Relaxed structures from a DFT study of Co at the coincidence interface of Ir(111) with O-terminated α-quartz SiO2(0001)

They can include metastable forms and reference structures, such as a clean host or a free molecule. Learned potentials proposed many of the starting structures, and made any amorphous part.

A periodic cell (CoIr78O48Si20, net moment 2.3 μB), relaxed in r2SCAN with the first 25 atoms held:
147
Lattice="9.5154 2.3545 0 -6.7967 7.0634 0 0.8996 0.0481 23.8872" pbc="T T T"
Ir -0.681 1.996 0.01
Ir 1.991 2.03 0.013
Ir 4.711 2.02 0.024
Ir 7.373 2.006 0.012
Ir -2.09 4.313 0.049
Ir -0.788 6.667 0.036
Ir 4.712 6.738 0.035
Ir 0.621 4.396 0.058
Si 3.661 5.939 20.969
Si 1.976 1.242 21.064
Si 6.921 3.018 21.11
Si -1.114 5.531 21.125
O 3.867 4.544 21.793
O -5.101 6.904 21.824
O 6.925 4.425 21.892
O 2.847 6.952 21.947
O -1.066 4.178 21.991
O 1.692 2.418 22.22
O -1.355 6.789 22.16
O 6.952 1.861 22.285
Ir 4.201 4.455 23.779
Ir -5.232 6.776 23.821
Ir 6.935 4.45 23.862
Ir -2.529 6.747 23.866
Ir 2.864 6.812 23.873
Ir 3.341 1.257 2.135
Ir 4.693 3.611 2.121
Ir 7.431 3.613 2.113
Ir -4.809 5.971 2.131
Ir 0.631 5.974 2.122
Ir 1.992 8.323 2.111
Ir 0.635 1.235 2.191
Ir -0.727 3.591 2.197
Ir 2.012 3.612 2.179
Ir -2.102 5.936 2.209
Ir 6.052 5.944 2.17
Ir 3.336 5.963 2.154
Ir -0.732 8.308 2.225
Ir -2.092 2.81 4.358
Ir 0.64 2.811 4.391
Ir 3.354 2.812 4.367
Ir 6.071 2.81 4.385
Ir 8.79 2.814 4.365
Ir -3.45 5.176 4.383
Ir -0.727 5.162 4.373
Ir 1.999 5.171 4.374
Ir 4.704 5.16 4.381
Ir -4.81 7.515 4.368
Ir -2.079 7.525 4.404
Ir 0.638 7.519 4.372
Ir 3.348 7.512 4.389
Ir -0.72 2.031 6.615
Ir 1.998 2.038 6.603
Ir 4.712 2.032 6.612
Ir 7.432 2.04 6.604
Ir -2.08 4.383 6.601
Ir 0.638 4.392 6.593
Ir 3.358 4.389 6.616
Ir 6.069 4.39 6.581
Ir -6.161 6.731 6.58
Ir -3.44 6.743 6.604
Ir 1.993 6.74 6.603
Ir 4.717 6.739 6.603
Ir -0.708 6.752 6.601
Ir 0.637 1.241 8.793
Ir 3.379 1.261 8.826
Ir -0.735 3.595 8.808
Ir 2.017 3.606 8.822
Ir 4.715 3.597 8.81
Ir 7.453 3.602 8.807
Ir -4.803 5.968 8.755
Ir -2.075 5.97 8.831
Ir 0.651 5.961 8.819
Ir 6.084 5.972 8.778
Ir 3.365 5.936 8.868
Ir -0.707 8.291 8.851
Ir 2.006 8.289 8.855
Ir 1.993 0.512 10.914
Ir 0.643 2.82 10.935
Ir 6.108 2.822 10.928
Ir -3.457 5.256 10.947
Ir 3.385 2.838 11.019
Ir 8.819 2.829 10.959
Ir -2.102 2.865 11.007
Ir -0.739 5.156 10.955
Ir 2.022 5.181 11.007
Ir 4.782 5.169 10.975
Ir -2.057 7.541 11.04
Ir 0.644 7.522 11.025
Ir 3.423 7.542 10.986
O 5.935 5.265 12.748
O 4.844 7.661 12.72
O 9.129 2.526 12.849
O 3.502 2.906 12.988
O 0.648 7.509 13.022
O -2.092 7.615 13.018
Co 0.201 3.869 13.094
O 1.699 5.041 13.05
O -0.955 2.669 13.682
Si 5.489 6.522 13.724
Si 4.441 1.917 13.859
Si 1.01 6.266 13.931
Si -0.353 1.215 14.061
O 5.797 2.7 14.332
O 1.19 1.456 14.482
O -0.273 5.365 14.491
O -2.845 4.897 14.554
O 4.41 5.926 14.749
O 3.692 1.497 15.243
O 1.93 6.632 15.185
O 8.314 2.929 15.267
Si -1.551 5.084 15.493
Si 6.746 2.808 15.638
Si 2.186 1.199 15.714
Si 3.251 5.974 15.859
O -4.797 6.746 16.226
O -1.327 3.735 16.341
O 2.937 4.488 16.387
O 6.412 4.114 16.547
O -1.58 6.303 16.542
O -0.215 8.539 16.499
O 1.797 2.183 16.933
O 3.648 6.907 17.095
Si 7.331 5.172 17.368
Si -0.728 7.359 17.439
Si 4.043 8.403 17.518
Si 2.428 3.515 17.582
O 2.756 9.211 18.041
O 0.602 6.708 18.092
O 6.324 6.073 18.238
O -1.123 2.118 18.341
O 1.252 4.224 18.429
O 3.679 3.125 18.514
O -1.724 7.932 18.558
O -4.4 5.993 18.718
Si 9.185 3.306 19.1
Si 1.239 5.67 19.156
Si 4.458 2.066 19.442
Si -3.546 4.796 19.383
O 2.777 5.919 19.603
O 1 1.523 19.811
O -2.199 5.452 19.955
O 8.236 2.699 20.245
O 5.65 2.865 20.155
O 0.343 5.729 20.479
O 3.49 1.411 20.55
O 5.136 6.475 20.577

A periodic cell (CoIr78O48Si20), relaxed in r2SCAN with the first 25 atoms held:
147
Lattice="9.5154 2.3545 0 -6.7967 7.0634 0 0.8996 0.0481 23.8872" pbc="T T T"
Ir -0.681 1.996 0.01
Ir 1.991 2.03 0.013
Ir 4.711 2.02 0.024
Ir 7.373 2.006 0.012
Ir -2.09 4.313 0.049
Ir -0.788 6.667 0.036
Ir 4.712 6.738 0.035
Ir 0.621 4.396 0.058
Si 3.661 5.939 20.969
Si 1.976 1.242 21.064
Si 6.921 3.018 21.11
Si -1.114 5.531 21.125
O 3.867 4.544 21.793
O -5.101 6.904 21.824
O 6.925 4.425 21.892
O 2.847 6.952 21.947
O -1.066 4.178 21.991
O 1.692 2.418 22.22
O -1.355 6.789 22.16
O 6.952 1.861 22.285
Ir 4.201 4.455 23.779
Ir -5.232 6.776 23.821
Ir 6.935 4.45 23.862
Ir -2.529 6.747 23.866
Ir 2.864 6.812 23.873
Ir 3.329 1.259 2.132
Ir 4.674 3.616 2.113
Ir 7.413 3.611 2.117
Ir -4.824 5.973 2.139
Ir 0.615 5.973 2.125
Ir 1.979 8.325 2.115
Ir 0.617 1.237 2.191
Ir -0.746 3.592 2.202
Ir 1.993 3.609 2.179
Ir -2.115 5.936 2.206
Ir 6.031 5.945 2.173
Ir 3.318 5.963 2.154
Ir -0.753 8.308 2.226
Ir 1.948 0.454 4.371
Ir -2.127 2.814 4.364
Ir 0.604 2.815 4.399
Ir 3.314 2.808 4.366
Ir 6.028 2.816 4.379
Ir 8.753 2.819 4.365
Ir -3.483 5.179 4.391
Ir -0.764 5.163 4.382
Ir 1.961 5.17 4.376
Ir 4.667 5.162 4.381
Ir -2.117 7.526 4.405
Ir 0.598 7.52 4.371
Ir 3.312 7.516 4.39
Ir -0.778 2.042 6.62
Ir 1.947 2.035 6.613
Ir 4.657 2.036 6.613
Ir 7.365 2.046 6.594
Ir -2.132 4.386 6.621
Ir 0.588 4.392 6.606
Ir 3.308 4.375 6.592
Ir 6.015 4.394 6.587
Ir -6.217 6.746 6.588
Ir -3.478 6.749 6.603
Ir 1.933 6.732 6.599
Ir 4.665 6.742 6.615
Ir -0.776 6.753 6.616
Ir 1.906 8.314 8.746
Ir 0.573 1.278 8.791
Ir -0.803 3.605 8.844
Ir 4.63 3.589 8.818
Ir 7.384 3.607 8.818
Ir 3.3 5.902 8.803
Ir -4.869 5.988 8.754
Ir 0.576 5.953 8.836
Ir 6.018 5.973 8.799
Ir 3.287 1.256 8.878
Ir 1.918 3.602 8.894
Ir -2.165 5.973 8.864
Ir -0.791 8.293 8.862
Ir 3.255 7.53 10.797
Ir 1.886 0.51 10.948
Ir 6.036 2.825 10.941
Ir 8.722 2.81 10.934
Ir 0.497 2.85 11.041
Ir 3.309 2.837 11.05
Ir -2.206 2.9 11.025
Ir -0.814 5.192 10.969
Ir 1.953 5.185 11.013
Ir 4.692 5.197 10.968
Ir -3.6 5.266 11.001
Ir 0.555 7.538 11.039
Ir -2.131 7.545 11.071
O 9.736 2.48 12.789
O 6.025 5.269 12.786
O -0.282 2.716 12.937
O 3.392 2.852 13.018
O 2.351 5.513 12.99
O 4.906 7.66 13.029
O -2.042 7.636 13.052
O 0.976 7.587 13.107
Co 2.979 7.656 13.096
Si -0.077 1.39 13.826
Si 5.676 6.479 13.85
Si 4.406 1.927 13.88
Si 1.199 6.178 13.933
O 5.721 2.793 14.299
O -0.03 5.29 14.411
O -2.574 4.828 14.541
O 1.246 1.607 14.674
O 8.243 3.252 14.778
O 4.669 5.888 14.961
O 2.13 6.668 15.187
O 3.753 1.481 15.305
Si -1.272 5.088 15.444
Si 6.816 2.945 15.472
Si 2.262 1.22 15.834
Si 3.399 5.956 15.942
O -4.767 6.742 16.257
O 6.818 1.594 16.357
O -1.113 3.765 16.359
O 3.004 4.474 16.412
O -1.326 6.376 16.414
O 6.555 4.198 16.473
O 1.928 2.156 17.102
O 3.677 6.915 17.19
Si -2.084 2.902 17.337
Si -0.608 7.522 17.32
Si 2.45 3.578 17.648
Si 4.054 8.431 17.56
O 2.763 9.277 18.014
O 6.391 6.189 18.141
O 0.644 6.896 18.142
O -1.731 8.117 18.323
O -1.125 2.173 18.391
O 1.22 4.349 18.353
O 3.662 3.289 18.662
O -4.41 6.041 18.776
Si 9.18 3.338 19.112
Si 1.229 5.768 19.142
Si 4.45 2.097 19.407
Si -3.536 4.815 19.363
O 2.762 5.957 19.615
O 0.981 1.556 19.837
O -2.205 5.478 19.961
O 8.233 2.697 20.237
O 5.654 2.816 20.172
O 3.481 1.361 20.472
O 0.328 5.754 20.462
O 5.144 6.425 20.516

A periodic cell (CoIr77O48Si20, net moment 2.4 μB), relaxed in r2SCAN with the first 25 atoms held:
146
Lattice="9.5154 2.3545 0 -6.7967 7.0634 0 0.8996 0.0481 23.8872" pbc="T T T"
Ir -0.681 1.996 0.01
Ir 1.991 2.03 0.013
Ir 4.711 2.02 0.024
Ir 7.373 2.006 0.012
Ir -2.09 4.313 0.049
Ir -0.788 6.667 0.036
Ir 4.712 6.738 0.035
Ir 0.621 4.396 0.058
Si 3.661 5.939 20.969
Si 1.976 1.242 21.064
Si 6.921 3.018 21.11
Si -1.114 5.531 21.125
O 3.867 4.544 21.793
O -5.101 6.904 21.824
O 6.925 4.425 21.892
O 2.847 6.952 21.947
O -1.066 4.178 21.991
O 1.692 2.418 22.22
O -1.355 6.789 22.16
O 6.952 1.861 22.285
Ir 4.201 4.455 23.779
Ir -5.232 6.776 23.821
Ir 6.935 4.45 23.862
Ir -2.529 6.747 23.866
Ir 2.864 6.812 23.873
Ir 3.336 1.257 2.14
Ir 4.685 3.611 2.124
Ir 7.422 3.609 2.121
Ir -4.817 5.972 2.139
Ir 0.626 5.97 2.127
Ir 1.99 8.32 2.122
Ir 0.625 1.235 2.196
Ir -0.735 3.59 2.204
Ir 2.005 3.613 2.189
Ir -2.108 5.933 2.212
Ir 6.039 5.943 2.179
Ir 3.328 5.959 2.156
Ir -0.738 8.306 2.232
Ir -2.104 2.811 4.369
Ir 0.624 2.81 4.403
Ir 3.334 2.804 4.384
Ir 6.053 2.809 4.393
Ir 8.776 2.814 4.378
Ir -3.461 5.176 4.396
Ir -0.743 5.16 4.388
Ir 1.984 5.17 4.397
Ir 4.697 5.156 4.401
Ir -4.827 7.511 4.378
Ir -2.098 7.52 4.415
Ir 0.623 7.518 4.386
Ir 3.339 7.509 4.406
Ir -0.743 2.026 6.631
Ir 1.987 2.034 6.616
Ir 4.697 2.033 6.614
Ir 7.415 2.033 6.629
Ir -2.099 4.375 6.636
Ir 0.62 4.383 6.616
Ir 3.347 4.383 6.623
Ir 6.05 4.386 6.607
Ir -6.184 6.739 6.609
Ir -3.457 6.736 6.634
Ir 1.973 6.726 6.616
Ir 4.695 6.739 6.62
Ir -0.733 6.752 6.612
Ir 0.588 1.245 8.813
Ir -0.772 3.583 8.839
Ir 4.671 3.57 8.831
Ir 7.419 3.591 8.824
Ir -4.844 5.964 8.783
Ir 0.621 5.951 8.842
Ir 6.08 5.953 8.841
Ir 3.308 1.236 8.893
Ir 1.956 3.594 8.881
Ir 3.339 5.916 8.881
Ir -2.115 5.963 8.852
Ir -0.746 8.286 8.872
Ir 1.969 8.289 8.865
Co 8.748 2.738 10.943
Ir 1.855 0.497 10.974
Ir 3.324 2.816 11.023
Ir 6.086 2.804 10.952
Ir 0.565 2.862 10.979
Ir 4.763 5.13 10.983
Ir -0.784 5.199 10.972
Ir 1.993 5.166 11.014
Ir -3.503 5.252 10.975
Ir 0.603 7.523 11.041
Ir 3.364 7.496 10.963
Ir -2.102 7.539 11.059
Ir -2.113 2.878 11.222
O 0.352 0.179 12.556
O -0.595 2.595 12.739
O 4.913 7.6 12.732
O 5.987 5.22 12.8
O 3.372 2.838 12.971
O 1.981 5.164 12.953
O 0.702 7.497 13.015
O -2.145 7.586 13.025
Si -0.151 1.282 13.653
Si 1.028 6.136 13.831
Si 5.52 6.493 13.773
Si 4.332 1.882 13.858
O -0.307 5.308 14.246
O 5.654 2.719 14.278
O 1.08 1.741 14.563
O 8.198 3.054 14.584
O -2.831 4.841 14.628
O 4.393 5.897 14.731
O 3.597 1.461 15.237
O 1.844 6.49 15.183
Si 6.807 2.867 15.394
Si -1.425 5.112 15.39
Si 2.08 1.261 15.729
Si 3.212 5.917 15.823
O -4.986 6.782 16.119
O 6.794 1.571 16.35
O -1.169 3.796 16.3
O 6.608 4.176 16.337
O 2.991 4.423 16.379
O -1.406 6.387 16.388
O 1.816 2.159 17.039
O 3.606 6.882 17.043
Si 7.452 5.206 17.268
Si -0.627 7.485 17.301
Si 4.016 8.375 17.455
Si 2.417 3.542 17.611
O 0.625 6.845 18.109
O 2.763 9.162 18.081
O 6.414 6.049 18.172
O -1.059 2.095 18.258
O -1.709 8.085 18.348
O 1.219 4.32 18.363
O 3.631 3.213 18.614
O -4.338 5.956 18.573
Si 9.197 3.3 19.086
Si 1.225 5.746 19.131
Si -3.519 4.771 19.309
Si 4.451 2.073 19.402
O 2.756 5.945 19.615
O 0.989 1.534 19.824
O -2.211 5.451 19.956
O 8.226 2.729 20.23
O 5.64 2.818 20.18
O 3.485 1.348 20.484
O 0.326 5.755 20.458
O 5.123 6.46 20.489

A periodic cell (CoIr78O48Si20, net moment 1.7 μB), relaxed in r2SCAN with the first 25 atoms held:
147
Lattice="9.5154 2.3545 0 -6.7967 7.0634 0 0.8996 0.0481 23.8872" pbc="T T T"
Ir -0.681 1.996 0.01
Ir 1.991 2.03 0.013
Ir 4.711 2.02 0.024
Ir 7.373 2.006 0.012
Ir -2.09 4.313 0.049
Ir -0.788 6.667 0.036
Ir 4.712 6.738 0.035
Ir 0.621 4.396 0.058
Si 3.661 5.939 20.969
Si 1.976 1.242 21.064
Si 6.921 3.018 21.11
Si -1.114 5.531 21.125
O 3.867 4.544 21.793
O -5.101 6.904 21.824
O 6.925 4.425 21.892
O 2.847 6.952 21.947
O -1.066 4.178 21.991
O 1.692 2.418 22.22
O -1.355 6.789 22.16
O 6.952 1.861 22.285
Ir 4.201 4.455 23.779
Ir -5.232 6.776 23.821
Ir 6.935 4.45 23.862
Ir -2.529 6.747 23.866
Ir 2.864 6.812 23.873
Ir 3.357 1.252 2.135
Ir 4.711 3.607 2.12
Ir 7.448 3.609 2.111
Ir -4.793 5.965 2.135
Ir 0.644 5.966 2.125
Ir 3.351 5.954 2.146
Ir 2.012 8.317 2.116
Ir 0.652 1.229 2.192
Ir -0.712 3.586 2.197
Ir 2.028 3.607 2.182
Ir -2.085 5.933 2.207
Ir 6.068 5.938 2.165
Ir -0.711 8.303 2.226
Ir -2.055 2.8 4.36
Ir 0.676 2.803 4.39
Ir 3.392 2.803 4.365
Ir 6.111 2.802 4.383
Ir 8.827 2.8 4.367
Ir 4.744 5.147 4.378
Ir -3.413 5.163 4.381
Ir -0.691 5.153 4.373
Ir 2.036 5.161 4.379
Ir -4.774 7.503 4.367
Ir -2.041 7.512 4.403
Ir 0.676 7.508 4.376
Ir 3.388 7.496 4.395
Ir -0.675 2.019 6.609
Ir 2.058 2.019 6.591
Ir 4.776 2.018 6.596
Ir 7.483 2.021 6.603
Ir -2.033 4.368 6.595
Ir 0.689 4.376 6.605
Ir 3.417 4.372 6.616
Ir 6.13 4.379 6.588
Ir -6.109 6.714 6.592
Ir -3.376 6.717 6.614
Ir -0.658 6.733 6.609
Ir 2.046 6.721 6.61
Ir 4.771 6.712 6.588
Ir 0.715 1.226 8.739
Ir -4.731 5.923 8.748
Ir 3.471 1.25 8.781
Ir -0.652 3.587 8.803
Ir 2.09 3.609 8.813
Ir 4.804 3.592 8.821
Ir 7.527 3.582 8.822
Ir -2.005 5.943 8.847
Ir 0.728 5.946 8.838
Ir 3.444 5.92 8.88
Ir 6.178 5.932 8.852
Ir -0.626 8.272 8.862
Ir 2.079 8.266 8.862
Ir 2.121 0.476 10.85
Ir 0.744 2.814 10.908
Ir 6.195 2.807 10.948
Ir 8.919 2.79 10.949
Ir 3.485 2.82 10.963
Ir -0.655 5.127 10.959
Ir 2.078 5.144 11.035
Ir 4.889 5.133 11.015
Ir -3.365 5.214 10.985
Ir -1.971 7.516 11.05
Ir 3.511 7.529 10.982
Ir -1.902 2.78 11.098
Ir 0.736 7.507 11.054
O 4.776 7.739 12.689
O 0.052 0.571 12.878
Co 1.589 1.667 12.918
O 5.211 5.187 12.948
O 3.178 2.644 12.981
O 1.951 5.107 13.003
O 0.746 7.451 13.03
O -2.004 7.616 13.054
O -1.538 2.661 13.169
Si 0.938 6.059 13.843
Si 5.226 6.576 13.783
Si 4.249 1.792 13.91
Si -0.737 1.538 13.966
O -0.438 5.248 14.184
O 5.361 2.772 14.537
O -2.993 4.866 14.509
O 0.725 1.924 14.745
O 4.183 6.291 14.948
O 7.965 2.994 14.99
O 3.283 1.271 15.106
Si -1.591 5.001 15.294
O 1.589 6.38 15.293
Si 6.513 2.816 15.668
Si 1.831 1.246 15.788
Si 3.001 5.99 15.96
O -1.402 3.605 16.131
O -5.268 6.774 16.136
O 2.967 4.443 16.438
O -1.538 6.184 16.422
O -0.271 8.485 16.432
O 6.346 4.06 16.689
O 1.802 2.143 17.103
O 3.279 6.935 17.23
Si 7.305 5.207 17.331
Si -0.792 7.286 17.358
Si 3.818 8.409 17.532
Si 2.429 3.524 17.659
O 9.411 2.231 18.105
O 6.339 6.206 18.13
O 0.512 6.725 18.13
O -1.132 2.253 18.367
O 1.22 4.258 18.427
O -1.852 7.905 18.414
O 3.67 3.163 18.608
O -4.484 6.016 18.607
Si 9.161 3.431 19.136
Si 1.211 5.699 19.162
Si -3.579 4.866 19.32
Si 4.452 2.01 19.419
O 2.742 5.916 19.628
O 1.017 1.586 19.812
O -2.24 5.493 19.966
O 5.702 2.742 20.113
O 8.28 2.803 20.31
O 3.497 1.36 20.543
O 0.338 5.734 20.498
O 5.111 6.485 20.489

A periodic cell (CoIr77O48Si20, net moment 2.9 μB), relaxed in r2SCAN with the first 25 atoms held:
146
Lattice="9.5154 2.3545 0 -6.7967 7.0634 0 0.8996 0.0481 23.8872" pbc="T T T"
Ir -0.681 1.996 0.01
Ir 1.991 2.03 0.013
Ir 4.711 2.02 0.024
Ir 7.373 2.006 0.012
Ir -2.09 4.313 0.049
Ir -0.788 6.667 0.036
Ir 4.712 6.738 0.035
Ir 0.621 4.396 0.058
Si 3.661 5.939 20.969
Si 1.976 1.242 21.064
Si 6.921 3.018 21.11
Si -1.114 5.531 21.125
O 3.867 4.544 21.793
O -5.101 6.904 21.824
O 6.925 4.425 21.892
O 2.847 6.952 21.947
O -1.066 4.178 21.991
O 1.692 2.418 22.22
O -1.355 6.789 22.16
O 6.952 1.861 22.285
Ir 4.201 4.455 23.779
Ir -5.232 6.776 23.821
Ir 6.935 4.45 23.862
Ir -2.529 6.747 23.866
Ir 2.864 6.812 23.873
Ir 3.337 1.255 2.14
Ir 4.689 3.611 2.121
Ir 7.424 3.608 2.12
Ir -4.817 5.969 2.139
Ir 0.627 5.971 2.129
Ir 1.991 8.317 2.121
Ir 0.628 1.233 2.196
Ir -0.735 3.589 2.203
Ir 2.006 3.608 2.186
Ir -2.107 5.933 2.213
Ir 6.04 5.94 2.176
Ir 3.328 5.959 2.156
Ir -0.735 8.304 2.231
Ir -2.103 2.807 4.37
Ir 0.629 2.807 4.4
Ir 3.339 2.803 4.38
Ir 6.055 2.805 4.392
Ir 8.779 2.808 4.371
Ir -3.461 5.173 4.389
Ir -0.739 5.159 4.379
Ir 1.98 5.159 4.398
Ir 4.69 5.153 4.391
Ir -4.824 7.51 4.378
Ir -2.096 7.519 4.414
Ir 0.626 7.518 4.392
Ir 3.343 7.502 4.413
Ir -0.744 2.024 6.621
Ir 1.981 2.026 6.627
Ir 4.698 2.029 6.619
Ir 7.414 2.027 6.618
Ir -2.098 4.371 6.617
Ir 0.623 4.385 6.612
Ir 3.346 4.377 6.624
Ir 6.052 4.383 6.597
Ir -6.181 6.733 6.606
Ir -3.45 6.731 6.631
Ir -0.73 6.747 6.61
Ir 1.977 6.727 6.625
Ir 4.697 6.734 6.616
Ir 0.603 1.258 8.795
Ir -0.77 3.588 8.81
Ir 4.691 3.583 8.839
Ir 7.417 3.604 8.827
Ir -2.101 5.945 8.847
Ir 0.63 5.939 8.844
Ir 6.082 5.949 8.821
Ir -4.827 5.957 8.778
Ir 3.326 1.238 8.893
Ir 1.965 3.585 8.897
Ir 3.341 5.904 8.894
Ir -0.739 8.271 8.867
Ir 1.98 8.26 8.853
Ir 6.092 2.807 10.944
Ir 8.764 2.771 10.938
Ir 1.893 0.515 10.984
Ir 0.496 2.834 10.988
Ir 3.359 2.82 11.028
Ir 1.974 5.147 11.028
Ir 4.84 5.141 10.988
Ir -3.466 5.237 10.964
Ir -0.784 5.168 10.957
Ir 3.402 7.49 10.974
Ir -2.09 7.524 11.058
Ir 0.624 7.511 11.055
Co -2.088 2.829 11.429
O 0.363 0.255 12.668
O 4.877 7.62 12.695
O -0.568 2.698 12.83
O 5.951 5.251 12.817
O 3.373 2.827 12.972
O 1.96 5.148 12.964
O 0.711 7.487 13.025
O -2.122 7.595 13.023
Si -0.145 1.402 13.74
Si 0.999 6.117 13.842
Si 5.472 6.511 13.763
Si 4.35 1.886 13.861
O -0.36 5.319 14.225
O 5.668 2.733 14.274
O 1.105 1.799 14.648
O -2.889 4.881 14.623
O 8.203 3.141 14.656
O 4.33 5.96 14.727
O 3.628 1.459 15.245
O 1.781 6.452 15.217
Si 6.796 2.89 15.417
Si -1.472 5.121 15.376
Si 2.122 1.27 15.772
Si 3.178 5.934 15.841
O -4.957 6.788 16.14
O 6.786 1.569 16.34
O -1.22 3.789 16.268
O 6.553 4.169 16.39
O 3.015 4.431 16.399
O -1.418 6.382 16.394
O 1.884 2.149 17.099
O 3.561 6.912 17.054
Si 7.421 5.22 17.275
Si -0.644 7.492 17.296
Si 4.001 8.396 17.466
Si 2.44 3.562 17.637
O 0.602 6.864 18.125
O 2.749 9.209 18.061
O 6.393 6.082 18.171
O -1.071 2.138 18.272
O -1.736 8.107 18.326
O 1.219 4.34 18.354
O -4.375 5.968 18.608
O 3.642 3.263 18.663
Si 9.189 3.332 19.085
Si 1.22 5.762 19.132
Si -3.532 4.788 19.321
Si 4.446 2.083 19.405
O 2.753 5.96 19.616
O 0.983 1.55 19.832
O -2.217 5.463 19.96
O 8.225 2.741 20.225
O 5.643 2.804 20.186
O 3.482 1.345 20.48
O 0.327 5.751 20.462
O 5.127 6.458 20.503

A periodic cell (CoIr78O48Si20, net moment 1.6 μB), relaxed in r2SCAN with the first 25 atoms held:
147
Lattice="9.5154 2.3545 0 -6.7967 7.0634 0 0.8996 0.0481 23.8872" pbc="T T T"
Ir -0.681 1.996 0.01
Ir 1.991 2.03 0.013
Ir 4.711 2.02 0.024
Ir 7.373 2.006 0.012
Ir -2.09 4.313 0.049
Ir -0.788 6.667 0.036
Ir 4.712 6.738 0.035
Ir 0.621 4.396 0.058
Si 3.661 5.939 20.969
Si 1.976 1.242 21.064
Si 6.921 3.018 21.11
Si -1.114 5.531 21.125
O 3.867 4.544 21.793
O -5.101 6.904 21.824
O 6.925 4.425 21.892
O 2.847 6.952 21.947
O -1.066 4.178 21.991
O 1.692 2.418 22.22
O -1.355 6.789 22.16
O 6.952 1.861 22.285
Ir 4.201 4.455 23.779
Ir -5.232 6.776 23.821
Ir 6.935 4.45 23.862
Ir -2.529 6.747 23.866
Ir 2.864 6.812 23.873
Ir 3.314 1.256 2.134
Ir 4.661 3.614 2.117
Ir 7.4 3.603 2.118
Ir -4.837 5.967 2.137
Ir 0.602 5.971 2.128
Ir 1.966 8.317 2.116
Ir 0.601 1.23 2.191
Ir -0.76 3.585 2.2
Ir 1.978 3.603 2.181
Ir -2.133 5.929 2.204
Ir 6.019 5.938 2.173
Ir 3.302 5.958 2.151
Ir -0.773 8.305 2.227
Ir 1.916 0.443 4.373
Ir -2.157 2.803 4.365
Ir 0.572 2.8 4.399
Ir 3.28 2.797 4.373
Ir 5.995 2.799 4.386
Ir 8.722 2.806 4.363
Ir -3.516 5.17 4.385
Ir -0.797 5.153 4.38
Ir 1.926 5.158 4.378
Ir 4.636 5.151 4.381
Ir -2.155 7.512 4.406
Ir 0.566 7.508 4.37
Ir 3.28 7.502 4.394
Ir -0.825 2.019 6.623
Ir 1.9 2.015 6.616
Ir 4.614 2.022 6.615
Ir 7.329 2.021 6.6
Ir -2.187 4.367 6.608
Ir 0.536 4.372 6.601
Ir 3.262 4.364 6.598
Ir 5.971 4.374 6.588
Ir -3.534 6.728 6.62
Ir -0.82 6.737 6.599
Ir 1.894 6.718 6.61
Ir 4.62 6.73 6.604
Ir 3.255 9.08 6.591
Ir 0.509 1.244 8.815
Ir -0.874 3.575 8.835
Ir 4.56 3.571 8.802
Ir 7.286 3.608 8.798
Ir -2.224 5.949 8.842
Ir 0.501 5.935 8.813
Ir 3.202 5.921 8.807
Ir -4.936 5.959 8.808
Ir 5.942 5.964 8.817
Ir 1.856 8.296 8.769
Ir 3.209 1.223 8.895
Ir 1.853 3.57 8.868
Ir -0.864 8.272 8.85
Ir 5.943 2.827 10.942
Ir 8.592 2.788 10.923
Ir -0.895 5.158 10.944
Ir 4.557 5.157 10.925
Ir 3.183 7.516 10.933
Ir 1.774 0.459 11.032
Ir 0.418 2.8 10.992
Ir 3.242 2.808 11.029
Ir 1.862 5.149 10.974
Ir -3.624 5.18 10.97
Ir 0.479 7.492 11.015
Ir 7.214 5.179 11.087
Ir -2.201 7.521 11.054
O 0.101 2.819 12.939
O 1.894 5.059 12.915
O -4.087 5.19 12.863
O 3.387 2.839 12.991
O -2.125 7.596 13.025
O 1.037 0.315 13.085
O 6.821 5.292 13.096
O 0.772 7.468 13.104
Co 2.282 8.571 13.07
Si 4.396 1.906 13.85
Si 0.243 1.546 13.879
Si 1.089 6.04 13.881
Si 5.939 6.4 13.891
O 5.784 2.707 14.208
O 8.419 3.025 14.43
O -0.253 5.365 14.43
O 4.629 5.746 14.614
O -2.779 4.874 15.033
O 2.099 6.473 15.073
O 1.058 2.016 15.158
O 3.693 1.534 15.26
Si 6.971 2.955 15.276
Si -1.329 5.22 15.623
Si 3.462 5.848 15.715
Si 2.27 1.348 15.979
O 6.841 4.334 16.117
O -4.852 6.853 16.21
O 6.963 1.723 16.329
O 3.151 4.392 16.346
O -1.311 6.579 16.477
O -0.989 3.971 16.591
O 3.819 6.846 16.919
Si -1.93 2.856 17.282
Si -0.543 7.712 17.33
O 2.215 2.142 17.373
Si 4.147 8.319 17.454
Si 2.572 3.686 17.69
O -0.958 1.916 18.121
O 0.647 7.052 18.206
O 2.876 9.007 18.155
O 5.112 1.317 18.259
O 1.295 4.497 18.254
O 6.489 5.863 18.276
O -4.208 5.855 18.551
O 3.723 3.541 18.807
Si 9.228 3.185 19.078
Si 1.239 5.865 19.13
Si -3.461 4.665 19.332
Si 4.429 2.221 19.417
O 2.77 6.058 19.612
O 0.933 1.509 19.869
O -2.175 5.411 19.941
O 8.169 2.677 20.169
O 5.599 2.835 20.288
O 3.445 1.381 20.394
O 0.331 5.748 20.446
O 5.146 6.429 20.52
